Relaxed point defects in In2SnS (I-42d)

Each is one defect in a periodic cell, named by the atoms that it adds and removes. Nearby atoms may have rearranged, and its site needn't be the most stable one. Unless it was free, the lattice is the bulk crystal's, which may come from another functional.

One interstitial H atom (HIn24S12Sn12, atomic moments summing to 0.6 μB), loosely relaxed in r2SCAN+rVV10:
49
Lattice="3.0988 -9.2963 -6.3636 3.0988 9.2963 -6.3636 9.2963 -3.0988 6.3636" pbc="T T T"
Sn 6.175 -3.189 -9.582
In 7.746 -1.469 -8.088
In 4.579 1.456 -8.119
In 4.611 -4.708 -7.861
S 6.188 0.034 -6.692
Sn 9.23 -3.072 -6.378
S 6.191 6.154 -6.364
S 6.216 -6.182 -6.327
Sn 3.278 -2.878 -6.21
Sn 9.202 2.913 -6.195
In 11.001 -1.534 -4.904
In 4.744 -7.733 -4.785
In 13.854 -4.677 -4.783
In 4.732 4.588 -4.815
In 7.657 -4.65 -4.709
In 7.456 1.283 -4.656
In 5.019 -1.306 -4.605
H 6.328 -0.121 -3.859
S 12.354 -3.118 -3.282
S 6.205 -9.287 -3.24
Sn 3.079 -6.153 -3.238
Sn 2.97 -0.018 -3.168
S 6.148 3.069 -3.172
S 12.362 3.099 -3.177
Sn 9.242 6.185 -3.167
Sn 9.309 -6.191 -3.104
S 6.189 -3.196 -3.069
Sn 9.458 -0.062 -3.132
In 10.849 -10.757 -1.626
In 7.703 -7.852 -1.56
In 1.509 -1.722 -1.561
In 7.77 -1.696 -1.617
In 4.568 1.635 -1.612
In 7.679 4.53 -1.577
In 4.64 -4.678 -1.5
In 10.908 -4.543 -1.541
In 10.845 1.715 -1.536
Sn 6.2 -0.004 -0.076
S 9.378 -9.245 -0.028
S 9.251 -3.149 0.024
Sn 12.36 -0.075 -0.037
S 9.256 3.105 0.012
In 10.809 -7.623 1.544
In 4.561 -1.553 1.545
In 7.774 -4.675 1.6
In 10.652 -1.544 1.588
In 7.78 1.541 1.598
S 9.266 0.039 3.195
Sn 9.295 -3.096 6.359

One interstitial Na atom (In64NaS32Sn32, charge +1), relaxed in r2SCAN+rVV10:
129
Lattice="12.3951 12.3951 0 -12.3951 12.3951 0 0 12.3951 12.7272" pbc="T T T"
Sn -6.181 6.196 0.003
Sn 0.009 6.2 -0.001
Sn 6.22 12.385 0.012
S 9.3 15.488 0.001
S -3.107 21.678 0.023
S 3.093 21.672 0
In -1.637 16.946 1.525
In -1.649 4.648 1.586
In -4.527 7.744 1.593
In 1.662 7.744 1.59
In -7.848 10.834 1.582
In -1.652 10.841 1.582
In 4.513 10.866 1.579
In -10.728 13.944 1.603
In -4.548 13.922 1.587
In 1.661 13.941 1.579
In 7.853 13.96 1.595
In -7.879 17.023 1.587
In 4.548 17.047 1.587
In -4.771 20.144 1.583
Na -1.616 20.14 1.592
In 1.649 20.138 1.591
In -1.622 23.337 1.635
S -3.108 18.585 3.15
Sn 0.003 3.102 3.18
Sn -6.191 9.298 3.175
Sn -0.001 9.295 3.175
Sn 6.122 9.351 3.236
S -9.263 12.403 3.18
S -3.096 12.381 3.175
S 3.087 12.4 3.182
S 9.291 12.416 3.207
Sn -6.187 15.504 3.163
Sn 0.008 15.481 3.186
Sn 6.189 15.501 3.188
S -9.295 18.58 3.18
S 3.095 18.591 3.173
S 9.304 18.581 3.182
Sn 0.094 21.791 3.282
In -1.543 7.636 4.767
In -4.641 10.947 4.77
In 1.543 10.952 4.764
In -1.555 13.83 4.766
In 4.644 13.839 4.771
In -7.709 13.85 4.774
In -10.837 17.142 4.773
In -4.643 17.139 4.773
In 7.756 17.147 4.771
In 1.555 17.151 4.763
In -7.776 20.021 4.792
In 4.663 20.03 4.756
In -1.526 20.069 4.838
In -4.641 23.357 4.782
In -1.532 26.248 4.788
In 1.68 23.412 4.868
S -6.185 18.592 6.349
Sn -3.087 9.296 6.357
Sn 3.095 9.311 6.368
S -6.182 12.387 6.364
S -0.004 12.387 6.355
S 6.194 12.389 6.363
Sn -9.271 15.498 6.355
Sn -3.082 15.498 6.361
Sn 3.096 15.494 6.359
S 0.006 18.583 6.363
S 6.197 18.58 6.357
Sn -3.108 21.712 6.391
Sn 3.157 21.66 6.411
S 0.021 24.79 6.372
Sn -3.094 27.891 6.368
S 0.004 30.974 6.359
In -1.437 10.843 7.949
In -4.738 13.944 7.948
In 1.436 13.943 7.945
In -7.602 17.033 7.938
In 4.757 17.037 7.945
In -10.959 20.14 7.934
In 7.637 20.144 7.932
In -4.756 26.335 7.946
In 1.481 26.336 7.949
In -1.421 29.425 7.948
In -1.436 17.041 7.961
In -4.757 20.134 7.962
In 1.435 20.136 7.959
In -7.635 23.24 7.96
In -1.42 23.245 7.962
In 4.796 23.246 7.975
Sn -3.089 12.395 9.54
Sn 3.088 12.396 9.536
S -6.178 15.484 9.541
S 0.002 15.484 9.545
Sn -9.252 18.623 9.497
Sn -3.095 18.594 9.546
Sn 3.084 18.576 9.531
Sn 9.278 18.571 9.509
S -12.385 21.679 9.536
S -6.195 21.683 9.546
S 0.009 21.684 9.545
Sn -3.105 24.785 9.532
Sn 3.115 24.786 9.549
S -6.201 27.872 9.536
S 0.023 27.867 9.534
S 6.216 21.673 9.556
In 1.676 29.26 11.039
In -1.551 14.056 11.134
In -4.639 16.937 11.135
In 1.546 16.931 11.139
In -7.731 20.246 11.146
In -1.543 20.246 11.136
In 4.617 20.256 11.104
In -10.836 23.124 11.132
In -4.64 23.13 11.133
In 1.558 23.135 11.131
In 7.755 23.141 11.126
In -7.753 26.437 11.128
In -1.536 26.422 11.113
In 4.687 26.427 11.129
In -4.645 29.313 11.113
In -1.528 32.602 11.063
Sn 0.101 30.89 12.621
Sn 0.03 12.414 12.708
Sn 6.132 18.539 12.658
S -3.095 21.682 12.723
S 3.099 21.684 12.723
Sn -6.2 24.783 12.714
Sn 0.008 24.787 12.721
S -3.112 27.846 12.693
S -9.305 27.866 12.721
S 3.128 27.86 12.722

One interstitial Li atom (In64LiS32Sn32, charge +1), relaxed in r2SCAN+rVV10:
129
Lattice="12.3951 12.3951 0 -12.3951 12.3951 0 0 12.3951 12.7272" pbc="T T T"
Sn -6.19 6.195 0.003
Sn 6.222 12.376 0.014
S 9.293 15.486 0.002
S 3.088 21.674 0.001
S -3.062 21.62 0.087
In -1.641 16.97 1.532
In -1.657 4.651 1.585
In -4.538 7.746 1.594
In 1.656 7.746 1.591
In -7.859 10.838 1.586
In -1.66 10.842 1.583
In 4.508 10.864 1.583
In -10.738 13.947 1.602
In -4.55 13.929 1.584
In 1.649 13.944 1.579
In 7.852 13.954 1.599
In -7.883 17.029 1.584
In 4.539 17.042 1.583
In -4.751 20.145 1.591
Li -1.656 20.146 1.584
In 1.656 20.136 1.595
In -1.626 23.314 1.626
S -3.062 18.646 3.088
Sn -6.201 9.299 3.178
Sn -0.009 9.295 3.176
Sn 6.12 9.345 3.233
S -9.278 12.404 3.184
S -3.104 12.385 3.175
S 3.079 12.402 3.18
Sn -6.186 15.516 3.161
Sn -0.001 15.491 3.184
Sn 6.184 15.499 3.185
Sn 12.386 15.498 3.18
S -9.3 18.582 3.181
S 3.091 18.587 3.177
S 9.295 18.583 3.181
Sn 0.057 21.743 3.234
S -3.103 24.796 3.201
In -4.624 17.166 4.749
In -1.549 7.635 4.769
In -4.647 10.948 4.77
In 1.538 10.95 4.764
In -1.561 13.834 4.763
In 4.638 13.84 4.77
In -7.716 13.858 4.774
In -10.846 17.143 4.77
In 1.547 17.152 4.767
In 7.743 17.152 4.77
In -7.778 20.021 4.794
In 4.651 20.035 4.762
In -1.535 20.078 4.825
In -4.651 23.357 4.778
In 1.631 23.388 4.83
In -1.546 26.247 4.784
S -6.189 18.589 6.348
Sn -3.091 9.298 6.357
Sn 3.089 9.309 6.37
S -6.188 12.391 6.362
S -0.01 12.391 6.352
S 6.187 12.39 6.363
Sn -9.282 15.5 6.357
Sn -3.086 15.506 6.358
Sn 3.091 15.494 6.362
Sn 9.291 15.499 6.366
S -0.003 18.588 6.356
S 6.191 18.587 6.362
Sn -3.116 21.713 6.386
Sn 3.134 21.676 6.396
S 0.01 24.787 6.362
S -0.002 30.973 6.361
In -1.438 10.841 7.948
In -4.745 13.943 7.948
In 1.429 13.943 7.947
In -7.612 17.033 7.942
In 4.749 17.041 7.948
In -10.963 20.138 7.939
In 7.635 20.149 7.938
In -4.764 26.339 7.946
In 1.466 26.338 7.948
In -1.431 29.425 7.95
In -1.44 17.046 7.96
In -4.764 20.133 7.959
In 1.429 20.143 7.952
In -7.642 23.239 7.959
In -1.431 23.249 7.958
In 4.783 23.247 7.97
Sn -3.091 12.388 9.544
Sn 3.083 12.397 9.537
S -6.185 15.481 9.543
S -0.006 15.485 9.547
S 6.187 15.483 9.539
Sn -9.273 18.61 9.509
Sn -3.102 18.595 9.546
Sn 3.076 18.584 9.529
Sn 9.274 18.574 9.517
S -6.204 21.679 9.544
S -0.002 21.689 9.542
Sn -3.117 24.787 9.534
Sn 3.103 24.785 9.547
S 0.01 27.871 9.542
S 0.003 34.073 9.543
S 6.21 21.679 9.555
In -1.556 14.055 11.137
In -4.646 16.936 11.135
In 1.541 16.936 11.137
In -7.743 20.239 11.144
In -1.55 20.249 11.134
In 4.615 20.257 11.104
In -10.841 23.123 11.133
In -4.653 23.128 11.134
In 1.548 23.136 11.133
In -7.758 26.439 11.13
In -1.551 26.425 11.116
In 4.679 26.42 11.128
In -4.654 29.319 11.119
In 1.628 29.285 11.073
In -1.529 32.598 11.076
In 7.775 23.118 11.151
Sn 0.023 12.408 12.71
S 3.084 15.475 12.722
Sn 0.003 18.598 12.725
Sn 6.134 18.552 12.668
S -3.104 21.683 12.724
S 3.094 21.686 12.723
Sn -6.207 24.785 12.718
Sn -0.003 24.789 12.721
S -3.113 27.862 12.699
S 3.115 27.86 12.719
Sn 0.067 30.935 12.67

One interstitial C atom (CIn24S12Sn12, charge +2), loosely relaxed in r2SCAN+rVV10:
49
Lattice="3.0988 -9.2963 -6.3636 3.0988 9.2963 -6.3636 9.2963 -3.0988 6.3636" pbc="T T T"
Sn 6.003 -3.254 -9.65
S 9.17 -0.02 -9.44
Sn 6.121 3.206 -9.405
In 7.351 -1.361 -8.045
In 4.326 1.586 -7.994
In 4.629 -4.92 -7.852
Sn 9.119 -3.059 -6.606
S 5.998 0.161 -6.419
Sn 3.307 -9.239 -6.264
S 6.231 -6.169 -6.261
S 6.247 6.235 -6.245
In 10.84 -1.548 -4.977
In 13.782 -4.499 -4.935
In 4.783 -1.564 -4.823
In 7.529 1.62 -4.809
In 4.72 4.599 -4.849
In 7.618 -4.424 -4.666
In 4.763 -7.614 -4.594
Sn 9.293 -6.452 -3.608
S 12.251 -3.051 -3.326
Sn 9.165 -0.05 -3.323
Sn 3.05 -0.138 -3.238
S 6.029 3.038 -3.165
S 6.177 -2.948 -3.019
Sn 9.395 6.12 -2.955
In 10.65 1.909 -2.012
In 10.805 -4.742 -1.877
In 7.787 -7.856 -1.678
In 4.46 1.509 -1.559
In 4.687 -4.492 -1.488
In 1.544 -1.721 -1.549
In 10.913 -10.743 -1.409
In 7.785 -1.516 -1.419
S 9.536 4.143 -1.181
In 7.069 3.648 -0.668
S 9.318 -3.214 -0.159
Sn 12.414 -6.166 -0.097
Sn 11.985 0.302 -0.06
S 9.313 -9.261 0.001
Sn 6.268 -6.204 0.004
Sn 6.257 0.225 0.254
C 7.257 2.077 0.962
In 10.811 -7.724 1.529
In 10.711 -1.691 1.537
In 9.423 1.768 1.478
In 7.884 -4.597 1.562
In 4.533 -1.565 1.843
S 9.38 -6.147 3.067
S 9.344 -0.175 3.29

One interstitial C atom (CIn24S12Sn12, charge +4), loosely relaxed in r2SCAN+rVV10:
49
Lattice="3.0988 -9.2963 -6.3636 3.0988 9.2963 -6.3636 9.2963 -3.0988 6.3636" pbc="T T T"
Sn 6.155 3.171 -9.426
In 7.803 -1.85 -8.405
In 4.527 -4.816 -7.863
In 4.773 1.332 -7.841
Sn 9.366 -3.114 -6.428
S 6.384 -0.145 -6.39
Sn 9.145 3.129 -6.432
Sn 3.077 -9.102 -6.289
S 6.138 -6.122 -6.265
Sn 3.008 2.181 -5.651
C 3.056 4.34 -5.518
In 5.209 4.701 -5.132
In 4.741 -1.451 -4.884
In 7.632 -4.565 -4.802
In 13.847 -4.54 -4.733
In 10.917 -1.465 -4.749
In 7.799 1.46 -4.665
In 4.757 -7.691 -4.638
Sn 2.758 5.623 -3.662
Sn 3.025 0.308 -3.364
S 6.205 -2.944 -3.291
S 6.212 3.218 -3.322
S 6.225 -9.319 -3.24
Sn 9.221 -6.148 -3.19
S 12.422 -3.054 -3.15
S 12.44 3.11 -3.029
Sn 9.608 0.125 -2.886
In 10.877 -4.54 -1.681
In 4.726 -4.365 -1.7
In 7.775 -1.597 -1.685
In 7.899 4.615 -1.723
In 7.669 -7.81 -1.61
In 1.445 -1.45 -1.602
In 4.516 1.924 -1.628
In 10.72 -10.544 -1.435
In 11.165 1.717 -1.08
Sn 6.235 0.215 -0.265
S 9.225 -3.16 -0.221
S 3.24 -2.835 -0.155
Sn 12.332 -6.141 0.023
S 9.341 3.239 -0.009
S 9.21 -9.141 0.063
In 7.886 -4.837 1.539
In 4.724 -1.3 1.473
In 7.777 1.736 1.475
In 10.73 -7.713 1.657
In 9.524 -2.243 2.229
Sn 6.35 -2.924 3.1
S 9.071 0.123 3.169

One interstitial C atom (CIn24S12Sn12), loosely relaxed in r2SCAN+rVV10:
49
Lattice="3.0988 -9.2963 -6.3636 3.0988 9.2963 -6.3636 9.2963 -3.0988 6.3636" pbc="T T T"
Sn 6.272 -0.003 -12.581
S 9.284 0.013 -9.496
Sn 6.043 -3.142 -9.416
Sn 6.103 3.109 -9.361
In 7.65 -1.411 -7.934
In 4.603 -4.946 -7.824
In 4.484 1.399 -7.841
Sn 9.224 -3.057 -6.372
S 6.22 -6.264 -6.272
S 6.137 0.024 -6.34
S 12.396 -0.005 -6.265
Sn 3.353 3.274 -6.008
In 4.725 -1.605 -4.782
In 10.915 -1.547 -4.781
In 7.64 1.588 -4.826
In 7.787 -4.783 -4.745
In 13.833 -4.611 -4.717
In 4.969 5.17 -4.729
In 4.721 -7.683 -4.612
Sn 9.609 -6.562 -3.497
Sn 3.057 0.134 -3.37
S 6.195 -3.197 -3.253
S 6.153 3.215 -3.338
S 12.307 -3.104 -3.161
Sn 9.113 -0.14 -3.222
S 12.332 2.98 -2.985
In 7.623 4.729 -1.765
In 7.901 -7.849 -1.674
In 10.75 -4.725 -1.732
In 1.506 -1.524 -1.676
In 4.651 1.684 -1.662
In 4.682 -4.516 -1.54
In 7.559 -1.733 -1.522
In 10.405 1.563 -1.505
In 10.76 -10.892 -1.392
S 9.29 3.482 -0.215
Sn 6.283 -6.239 -0.061
S 9.178 -3.314 -0.147
S 3.282 -2.805 -0.083
Sn 12.355 -6.226 -0.016
Sn 6.416 0.322 0.027
C 10.554 0.441 0.532
In 10.396 -1.629 1.415
In 8.706 1.415 1.43
In 4.709 -1.236 1.549
In 10.743 -7.735 1.686
In 7.821 -4.772 1.707
Sn 6.2 -2.991 3.087
S 9.284 -0.258 3.475

One interstitial C atom (CIn24S12Sn12, charge -2), loosely relaxed in r2SCAN+rVV10:
49
Lattice="3.0988 -9.2963 -6.3636 3.0988 9.2963 -6.3636 9.2963 -3.0988 6.3636" pbc="T T T"
Sn 6.227 -0.169 -12.528
Sn 6.306 -3.556 -9.54
S 9.286 -0.09 -9.449
Sn 6.056 3.028 -9.228
In 7.769 -1.713 -8.011
In 4.405 1.328 -7.76
In 4.55 -4.694 -7.557
S 6.246 -0.147 -6.528
S 12.429 -0.047 -6.184
Sn 9.048 -3.331 -6.132
Sn 3.046 -2.852 -6.119
S 5.991 -6.178 -5.935
In 4.74 4.366 -5.217
In 7.944 1.287 -5.139
In 13.909 -5.068 -4.784
In 11.015 -1.863 -4.786
In 4.739 -1.242 -4.619
In 4.58 -7.81 -4.491
In 7.477 -4.756 -4.299
S 6.469 2.97 -3.939
Sn 9.472 -6.516 -3.324
Sn 9.413 -0.149 -3.281
S 12.509 -3.377 -3.226
S 5.989 -3.064 -3.069
S 12.317 -9.173 -2.663
Sn 3.853 0.471 -2.566
In 7.872 4.419 -2.195
In 4.523 3.233 -1.896
In 10.798 -4.703 -1.7
In 7.879 -7.966 -1.604
In 7.717 -1.648 -1.634
In 1.785 -1.347 -1.603
In 10.996 1.454 -1.605
In 4.667 -4.614 -1.423
In 10.924 -10.761 -1.286
C 6.23 4.109 -0.826
Sn 5.81 0.013 -0.49
S 9.275 -3.169 -0.298
S 9.432 3.075 -0.314
Sn 6.493 -6.178 -0.016
S 3.108 -3.088 0.015
Sn 11.95 -0.406 0.313
In 6.978 2.394 0.374
In 4.598 -1.457 1.516
In 8.052 -4.522 1.627
In 10.83 -7.727 1.765
In 10.348 -1.963 2.346
Sn 6.351 -2.877 3.146
S 9.435 -6.1 3.337

One interstitial C atom (CIn24S12Sn12, charge -1, atomic moments summing to 0.6 μB), loosely relaxed in r2SCAN+rVV10:
49
Lattice="3.0988 -9.2963 -6.3636 3.0988 9.2963 -6.3636 9.2963 -3.0988 6.3636" pbc="T T T"
Sn 6.049 -3.37 -9.727
S 9.152 -0.127 -9.512
Sn 6.059 2.974 -9.399
In 7.365 -1.647 -8.012
In 4.581 0.994 -8.013
In 4.51 -4.788 -7.906
C 6.001 -0.246 -6.796
S 7.318 0.891 -6.621
S 6.149 -6.208 -6.361
Sn 9.162 -3.015 -6.383
Sn 3.299 2.977 -6.443
Sn 3.141 -9.283 -6.333
Sn 3.09 -3.03 -6.283
S 12.368 0.002 -6.304
In 4.986 -1.338 -5.103
In 4.872 4.596 -4.869
In 7.641 -4.669 -4.76
In 13.813 -4.689 -4.829
In 10.819 -1.491 -4.777
In 4.722 -7.715 -4.677
In 8.028 1.89 -4.382
S 12.203 -3.238 -3.328
S 6.117 -3.088 -3.262
Sn 3.17 -0.079 -3.341
Sn 9.288 6.164 -3.151
Sn 9.122 -6.343 -3.122
S 6.19 3.182 -3.076
Sn 9.334 -0.042 -2.949
In 10.729 -4.669 -1.603
In 4.646 -4.602 -1.62
In 7.592 -1.704 -1.571
In 1.614 -1.614 -1.601
In 4.547 1.633 -1.628
In 10.79 -10.777 -1.53
In 7.533 -7.984 -1.493
In 10.965 1.63 -1.473
In 7.705 4.612 -1.483
S 3.158 -3.071 0.011
S 9.381 -2.965 -0.047
Sn 6.125 0.037 0.012
S 9.263 3.06 -0.011
Sn 6.4 -5.97 0.074
In 8.063 -4.46 1.633
In 10.808 -1.441 1.606
In 7.796 1.557 1.613
In 10.784 -7.761 1.66
In 4.536 -1.517 1.664
S 9.316 -6.171 3.226
S 9.21 -0.04 3.176

One interstitial C atom (CIn24S12Sn12, charge +1, atomic moments summing to 0.6 μB), loosely relaxed in r2SCAN+rVV10:
49
Lattice="3.0988 -9.2963 -6.3636 3.0988 9.2963 -6.3636 9.2963 -3.0988 6.3636" pbc="T T T"
Sn 6.016 -3.198 -9.64
S 9.195 -0.006 -9.441
Sn 6.157 3.179 -9.419
In 7.42 -1.386 -8.042
In 4.382 1.562 -7.978
In 4.617 -4.92 -7.927
Sn 9.198 -3.037 -6.601
S 6.059 0.136 -6.409
S 6.248 -6.145 -6.325
S 6.246 6.217 -6.265
Sn 3.307 -9.256 -6.226
In 13.79 -4.555 -4.923
In 4.769 -1.56 -4.858
In 10.866 -1.559 -4.925
In 7.55 1.618 -4.783
In 4.708 4.62 -4.815
In 7.621 -4.362 -4.672
In 4.811 -7.585 -4.636
Sn 9.215 -6.424 -3.6
S 12.304 -3.073 -3.323
Sn 3.014 -0.145 -3.289
Sn 9.208 -0.026 -3.294
S 6.018 3.019 -3.142
S 6.171 -2.893 -3.019
Sn 9.375 6.111 -2.92
In 10.795 -4.734 -1.893
In 10.705 1.884 -1.937
In 7.785 -7.853 -1.638
In 4.416 1.485 -1.597
In 4.704 -4.486 -1.52
In 1.546 -1.705 -1.549
In 10.932 -10.771 -1.39
In 7.782 -1.457 -1.396
S 9.526 4.107 -1.151
In 7.029 3.643 -0.662
S 9.3 -3.201 -0.167
Sn 12.412 -6.183 -0.134
Sn 12.056 0.234 -0.053
S 9.323 -9.268 0.016
Sn 6.264 -6.185 0.022
Sn 6.167 0.221 0.252
C 7.129 2.088 0.968
In 9.321 1.757 1.363
In 10.838 -7.728 1.536
In 10.67 -1.659 1.536
In 7.884 -4.582 1.588
In 4.52 -1.59 1.836
S 9.385 -6.155 3.075
S 9.278 -0.169 3.269

One interstitial C atom (CIn24S12Sn12, charge +3, atomic moments summing to 0.6 μB), loosely relaxed in r2SCAN+rVV10:
49
Lattice="3.0988 -9.2963 -6.3636 3.0988 9.2963 -6.3636 9.2963 -3.0988 6.3636" pbc="T T T"
Sn 6.166 3.142 -9.347
In 7.735 -1.826 -8.408
In 4.557 -4.833 -7.906
In 4.709 1.399 -7.684
Sn 9.335 -3.021 -6.437
S 6.373 -0.156 -6.379
Sn 9.105 3.062 -6.399
Sn 3.098 -9.151 -6.288
S 6.144 -6.135 -6.271
C 3.089 4.447 -5.511
In 5.262 4.566 -5.32
In 4.74 -1.485 -4.891
In 7.677 -4.566 -4.822
In 13.8 -4.512 -4.71
In 10.915 -1.443 -4.729
In 4.737 -7.702 -4.622
In 7.752 1.423 -4.598
Sn 2.771 5.688 -3.669
Sn 3.059 0.315 -3.432
S 6.248 -2.941 -3.289
S 6.187 3.253 -3.314
S 6.228 -9.335 -3.238
Sn 9.207 -6.179 -3.183
S 12.416 -3.02 -3.115
S 12.489 3.147 -3.022
Sn 9.656 0.166 -2.834
In 10.887 -4.574 -1.698
In 4.796 -4.374 -1.706
In 7.822 -1.589 -1.657
In 4.515 1.914 -1.653
In 7.862 4.681 -1.706
In 7.666 -7.839 -1.58
In 1.553 -1.388 -1.635
In 10.764 -10.576 -1.439
In 11.194 1.848 -1.068
Sn 6.216 0.192 -0.269
S 9.136 -3.302 -0.231
S 3.303 -2.829 -0.178
Sn 12.348 -6.182 0.006
S 9.292 3.266 -0.003
S 9.249 -9.164 0.07
Sn 11.992 -0.811 0.611
In 4.731 -1.32 1.494
In 7.759 1.71 1.473
In 7.831 -4.899 1.581
In 10.776 -7.741 1.689
In 9.578 -2.248 2.132
Sn 6.378 -2.937 3.094
S 9.08 0.1 3.151

One interstitial Fe atom (FeIn24S12Sn12, charge +2, atomic moments summing to 3.6 μB), loosely relaxed in r2SCAN+rVV10:
49
Lattice="3.0988 -9.2963 -6.3636 3.0988 9.2963 -6.3636 9.2963 -3.0988 6.3636" pbc="T T T"
Sn 6.179 -3.149 -9.576
S 9.235 -0.032 -9.542
Sn 6.167 3.132 -9.501
In 7.696 -1.463 -7.943
In 4.593 1.467 -7.948
In 4.651 -4.762 -7.843
Sn 9.275 -3.13 -6.37
Sn 3.096 -3.045 -6.352
S 6.172 0.033 -6.391
S 12.38 0.01 -6.352
S 6.211 -6.198 -6.325
In 13.893 -4.494 -4.768
In 4.795 -1.533 -4.788
In 10.929 -1.541 -4.817
In 7.638 1.573 -4.807
In 4.83 4.682 -4.817
In 4.736 -7.713 -4.719
In 7.645 -4.656 -4.74
S 6.204 -3.082 -3.206
S 12.353 -3.072 -3.189
Sn 3.176 -0.01 -3.154
Sn 9.249 -0.028 -3.228
S 6.189 3.122 -3.226
Sn 9.23 -6.231 -3.121
In 10.858 1.673 -1.762
In 7.744 4.583 -1.661
In 10.783 -10.742 -1.56
In 7.674 -7.908 -1.567
In 10.842 -4.565 -1.637
In 4.672 -4.51 -1.61
In 1.564 -1.659 -1.619
In 7.73 -1.654 -1.59
In 4.653 1.722 -1.592
S 9.324 -3.09 -0.064
Sn 6.196 -6.164 -0.011
S 3.122 -3.069 -0.032
Sn 6.158 -0.004 -0.037
Sn 0.082 0.062 -0.047
Sn 12.349 0.094 0.011
S 9.456 3.091 0.031
In 7.903 -4.634 1.526
In 10.762 -7.752 1.565
In 10.793 -1.671 1.567
In 4.513 -1.526 1.597
In 7.722 1.592 1.554
Fe 10.491 1.584 1.615
S 9.334 -6.162 3.129
Sn 6.242 -3.087 3.106
S 9.434 0.041 3.101

One interstitial Fe atom (FeIn24S12Sn12, charge +4, atomic moments summing to 3.7 μB), relaxed in r2SCAN+rVV10:
49
Lattice="3.0988 -9.2963 -6.3636 3.0988 9.2963 -6.3636 9.2963 -3.0988 6.3636" pbc="T T T"
Sn 6.197 -3.099 -9.508
S 9.279 -0.065 -9.523
In 4.761 1.421 -7.993
In 4.59 -4.766 -7.857
In 7.881 -1.528 -7.881
S 6.183 -6.201 -6.372
S 6.232 -0.048 -6.416
S 6.179 6.181 -6.357
Sn 9.355 -3.263 -6.279
S 12.395 -0.028 -6.296
In 7.623 1.557 -4.857
In 10.93 -1.557 -4.761
In 4.78 -1.52 -4.794
In 4.751 4.644 -4.834
In 4.788 -7.741 -4.723
In 7.537 -4.67 -4.736
In 13.865 -4.476 -4.694
S 6.172 3.134 -3.293
Sn 3.15 -6.144 -3.17
S 6.17 -3.058 -3.204
Sn 3.143 0.009 -3.174
Sn 9.236 -0.006 -3.208
Sn 9.118 -6.173 -3.056
S 12.371 -3.045 -3.122
In 10.786 1.7 -1.696
In 7.794 4.549 -1.708
In 4.675 -4.491 -1.575
In 10.838 -4.547 -1.634
In 1.578 -1.685 -1.621
In 7.701 -1.657 -1.598
In 4.637 1.758 -1.639
In 10.846 -10.745 -1.487
In 7.707 -8.013 -1.522
S 9.293 -3.089 -0.096
Sn 6.069 -0.031 -0.09
Sn 12.354 -0.031 -0.07
Sn 6.274 -6.145 -0.017
Sn 12.363 -6.133 0.02
Sn 0.106 -0.001 0.001
S 9.455 2.956 0.31
In 10.755 -7.75 1.595
In 7.972 -4.641 1.559
In 10.714 -1.685 1.55
In 4.512 -1.592 1.599
In 7.568 1.535 1.615
Fe 10.875 1.534 1.605
S 9.413 0.144 2.958
Sn 6.318 -3.072 3.119
S 9.329 -6.2 3.185

One interstitial Fe atom (FeIn24S12Sn12, atomic moments summing to 3.6 μB), loosely relaxed in r2SCAN+rVV10:
49
Lattice="3.0988 -9.2963 -6.3636 3.0988 9.2963 -6.3636 9.2963 -3.0988 6.3636" pbc="T T T"
Sn 6.291 -3.098 -9.433
In 4.642 -4.775 -7.978
In 4.785 1.336 -7.965
In 8.119 -1.774 -7.857
Sn 10.107 -3.576 -6.821
S 6.281 -0.243 -6.48
S 6.47 -6.086 -6.393
Sn 3.171 -9.114 -6.299
Fe 8.879 -6.227 -6.024
In 7.527 1.491 -5.029
In 4.539 4.743 -4.986
In 10.879 -1.62 -4.894
In 4.954 -7.566 -4.807
In 7.73 -3.76 -4.82
In 4.703 -1.511 -4.797
In 14.043 -4.456 -4.549
S 5.908 2.963 -3.7
Sn 9.22 -5.935 -3.34
Sn 2.914 -0.052 -3.276
Sn 9.159 0.011 -3.33
Sn 3.159 -6.181 -3.169
S 6.206 -9.235 -3.12
S 12.378 -3.042 -3.123
S 6.042 -2.831 -2.915
Sn 8.908 6 -2.805
In 4.575 1.622 -1.87
In 10.898 1.55 -1.757
In 7.79 -7.717 -1.699
In 7.849 3.043 -1.656
In 10.721 -10.806 -1.572
In 10.786 -4.487 -1.533
In 4.567 -4.441 -1.527
In 1.455 -1.614 -1.527
In 7.711 -1.427 -1.433
Sn 12.379 -0.123 -0.155
S 9.243 -9.223 -0.056
Sn 6.178 -6.159 -0.058
Sn 12.362 -6.226 0.007
S 3.059 -2.989 0.02
S 9.09 -3.053 0.128
Sn 6.166 0.28 0.164
S 9.899 2.963 0.343
In 10.632 -1.484 1.532
In 10.718 -7.792 1.596
In 4.588 -1.501 1.737
In 8.094 1.815 1.702
In 7.593 -4.661 1.789
S 9.267 -6.173 3.169
S 9.2 -0.024 3.193

One interstitial Fe atom (FeIn24S12Sn12, charge -2), loosely relaxed in r2SCAN+rVV10:
49
Lattice="3.0988 -9.2963 -6.3636 3.0988 9.2963 -6.3636 9.2963 -3.0988 6.3636" pbc="T T T"
S 9.141 -0.044 -9.552
Sn 5.976 3.032 -9.423
In 4.37 -4.754 -8.503
In 7.688 -1.69 -8.033
In 4.415 1.446 -7.595
Sn 9.365 -3.409 -6.499
Sn 3.208 -3.109 -6.54
S 6.023 -6.176 -6.365
S 6.281 -0.101 -6.356
S 12.148 -0.042 -6.309
Sn 3.545 3.81 -6.181
Sn 15.286 -3.346 -6.119
In 4.54 -7.695 -4.812
In 7.592 -4.757 -4.798
In 10.826 -1.789 -4.786
In 4.658 -1.482 -4.792
In 7.759 1.406 -4.756
In 6.112 4.659 -4.807
In 13.634 -4.889 -4.44
Sn 3.603 5.909 -3.781
Sn 2.902 0.265 -3.427
S 6.216 -2.989 -3.265
Sn 8.936 5.855 -3.212
Sn 9.223 -6.317 -3.129
S 12.294 -3.154 -3.051
Sn 9.413 -0.123 -3.144
S 6.23 2.589 -2.974
In 11.341 1.569 -2.038
In 4.506 -4.339 -1.827
In 1.353 -1.395 -1.786
In 7.501 -7.85 -1.568
In 10.648 -4.556 -1.475
In 7.657 -1.499 -1.476
In 4.416 1.443 -1.403
In 7.842 3.913 -1.446
In 10.347 -11.171 -1.302
S 3.316 -2.537 -0.44
S 9.992 2.912 -0.308
Sn 5.956 -6.002 -0.058
S 9.312 -2.889 0.048
Sn 6.348 0.294 0.242
In 10.841 -7.852 1.363
In 7.794 -4.475 1.427
In 4.626 -1.387 1.623
Fe 10.828 1.82 1.603
In 10.646 -0.815 1.685
In 8.251 1.557 1.954
S 9.402 -6.046 2.739
S 8.774 -0.464 3.643
